Relaxed structures: LiTiNO

In LiTiNO, every Ti atom was replaced by Si, Ge or Hf. Each began in the structure of LiTiNO, and the atoms and the lattice relaxed within its symmetry.

LiTiNO (Pmmn), relaxed in BLYP (SIESTA):
{"group": "Pmmn", "origin": 2, "cell": {"a": 3.019, "b": 4.121, "c": 6.215}, "sites": [["Li", "2a", 0.25, 0.25, 0.892], ["N", "2b", 0.25, 0.75, 0.4007], ["O", "2b", 0.25, 0.75, 0.8506], ["Ti", "2a", 0.25, 0.25, 0.368]]}

LiSiNO (Pmmn), relaxed in r2SCAN (our DFT code):
{"group": "Pmmn", "origin": 2, "cell": {"a": 2.705, "b": 3.826, "c": 5.805}, "sites": [["Li", "2a", 0.25, 0.25, 0.8854], ["N", "2b", 0.25, 0.75, 0.4075], ["O", "2b", 0.25, 0.75, 0.8365], ["Si", "2a", 0.25, 0.25, 0.3744]]}

LiSiNO (Pmmn), relaxed in SCAN+rVV10 (VASP):
{"group": "Pmmn", "origin": 2, "cell": {"a": 2.7, "b": 3.816, "c": 5.764}, "sites": [["Li", "2a", 0.25, 0.25, 0.8869], ["N", "2b", 0.25, 0.75, 0.4068], ["O", "2b", 0.25, 0.75, 0.839], ["Si", "2a", 0.25, 0.25, 0.3732]]}

LiSiNO (Pmmn), relaxed in BLYP (SIESTA):
{"group": "Pmmn", "origin": 2, "cell": {"a": 2.779, "b": 3.911, "c": 6.004}, "sites": [["Li", "2a", 0.25, 0.25, 0.8876], ["N", "2b", 0.25, 0.75, 0.4117], ["O", "2b", 0.25, 0.75, 0.8365], ["Si", "2a", 0.25, 0.25, 0.3761]]}

LiGeNO (Pmmn), relaxed in r2SCAN (our DFT code):
{"group": "Pmmn", "origin": 2, "cell": {"a": 2.874, "b": 4.02, "c": 5.996}, "sites": [["Ge", "2a", 0.25, 0.25, 0.3695], ["Li", "2a", 0.25, 0.25, 0.8912], ["N", "2b", 0.25, 0.75, 0.4054], ["O", "2b", 0.25, 0.75, 0.8511]]}

LiGeNO (Pmmn), relaxed in BLYP (SIESTA):
{"group": "Pmmn", "origin": 2, "cell": {"a": 2.979, "b": 4.161, "c": 6.248}, "sites": [["Ge", "2a", 0.25, 0.25, 0.3707], ["Li", "2a", 0.25, 0.25, 0.8958], ["N", "2b", 0.25, 0.75, 0.4096], ["O", "2b", 0.25, 0.75, 0.8533]]}

LiHfNO (Pmmn), unstable to distortion according to a learned potential, relaxed in r2SCAN (our DFT code):
{"group": "Pmmn", "origin": 2, "cell": {"a": 3.182, "b": 4.286, "c": 6.271}, "sites": [["Hf", "2a", 0.25, 0.25, 0.3573], ["Li", "2a", 0.25, 0.25, 0.8835], ["N", "2b", 0.25, 0.75, 0.3995], ["O", "2b", 0.25, 0.75, 0.8637]]}

LiHfNO (Pmmn), unstable to distortion according to a learned potential, relaxed in SCAN+rVV10 (VASP):
{"group": "Pmmn", "origin": 2, "cell": {"a": 3.154, "b": 4.257, "c": 6.198}, "sites": [["Hf", "2a", 0.25, 0.25, 0.3566], ["Li", "2a", 0.25, 0.25, 0.8816], ["N", "2b", 0.25, 0.75, 0.3987], ["O", "2b", 0.25, 0.75, 0.8649]]}

LiHfNO (Pmmn), unstable to distortion according to a learned potential, relaxed in BLYP (SIESTA):
{"group": "Pmmn", "origin": 2, "cell": {"a": 3.234, "b": 4.342, "c": 6.457}, "sites": [["Hf", "2a", 0.25, 0.25, 0.3598], ["Li", "2a", 0.25, 0.25, 0.8862], ["N", "2b", 0.25, 0.75, 0.4018], ["O", "2b", 0.25, 0.75, 0.8586]]}

LiSiNO (Pmmn), held on the lattice of LiTiNO, relaxed in r2SCAN (our DFT code):
{"group": "Pmmn", "origin": 2, "cell": {"a": 2.962, "b": 4.058, "c": 6.041}, "sites": [["Li", "2a", 0.25, 0.25, 0.8736], ["N", "2b", 0.25, 0.75, 0.4141], ["O", "2b", 0.25, 0.75, 0.8228], ["Si", "2a", 0.25, 0.25, 0.3802]]}

LiSiNO (Pmmn), held on the lattice of LiTiNO, relaxed in PBEsol (our DFT code):
{"group": "Pmmn", "origin": 2, "cell": {"a": 2.947, "b": 4.047, "c": 6.01}, "sites": [["Li", "2a", 0.25, 0.25, 0.8745], ["N", "2b", 0.25, 0.75, 0.4129], ["O", "2b", 0.25, 0.75, 0.825], ["Si", "2a", 0.25, 0.25, 0.3794]]}

LiSiNO (Pmmn), held on the lattice of LiTiNO, relaxed in SCAN+rVV10 (VASP):
{"group": "Pmmn", "origin": 2, "cell": {"a": 2.957, "b": 4.053, "c": 5.997}, "sites": [["Li", "2a", 0.25, 0.25, 0.8794], ["N", "2b", 0.25, 0.75, 0.414], ["O", "2b", 0.25, 0.75, 0.8263], ["Si", "2a", 0.25, 0.25, 0.3795]]}

LiSiNO (Pmmn), held on the lattice of LiTiNO, relaxed in BLYP (SIESTA):
{"group": "Pmmn", "origin": 2, "cell": {"a": 3.019, "b": 4.121, "c": 6.215}, "sites": [["Li", "2a", 0.25, 0.25, 0.8829], ["N", "2b", 0.25, 0.75, 0.4182], ["O", "2b", 0.25, 0.75, 0.8278], ["Si", "2a", 0.25, 0.25, 0.3805]]}
